Relaxed crystal structures

SrIr (Cmcm), relaxed in r2SCAN:
{"group": "Cmcm", "cell": {"a": 4.799, "b": 10.291, "c": 4.523}, "sites": [["Sr", "4c", 0, 0.1462, 0.25], ["Ir", "4c", 0, 0.4618, 0.25]]}

Sr4IrO6 (R-3c), relaxed in r2SCAN:
{"group": "R-3c", "cell": {"a": 9.759, "c": 11.85}, "sites": [["Sr", "6a", 0, 0, 0.25], ["Sr", "18e", 0.3659, 0, 0.25], ["Ir", "6b", 0, 0, 0], ["O", "36f", 0.0269, 0.1846, 0.4008]]}

Sr13Ir2 (P-1), relaxed in r2SCAN:
{"group": "P-1", "cell": {"a": 7.476, "b": 9.634, "c": 11.37, "alpha": 64.96, "beta": 83.37, "gamma": 82.7}, "sites": [["Sr", "1a", 0, 0, 0], ["Sr", "2i", 0.0851, 0.8548, 0.6969], ["Sr", "2i", 0.1358, 0.7036, 0.3793], ["Sr", "2i", 0.2329, 0.5312, 0.0812], ["Sr", "2i", 0.3028, 0.3743, 0.7684], ["Sr", "2i", 0.375, 0.2279, 0.4733], ["Sr", "2i", 0.4776, 0.069, 0.1588], ["Ir", "2i", 0.1923, 0.1142, 0.7335]]}

IrO2 (P42/mnm), relaxed in r2SCAN:
{"group": "P4_2/mnm", "cell": {"a": 4.487, "c": 3.162}, "sites": [["Ir", "2a", 0, 0, 0], ["O", "4f", 0.3087, 0.3087, 0]]}

IrO3 (R-3c), relaxed in r2SCAN:
{"group": "R-3c", "cell": {"a": 4.809, "c": 12.752}, "sites": [["Ir", "6b", 0, 0, 0], ["O", "18e", 0.3435, 0, 0.25]]}
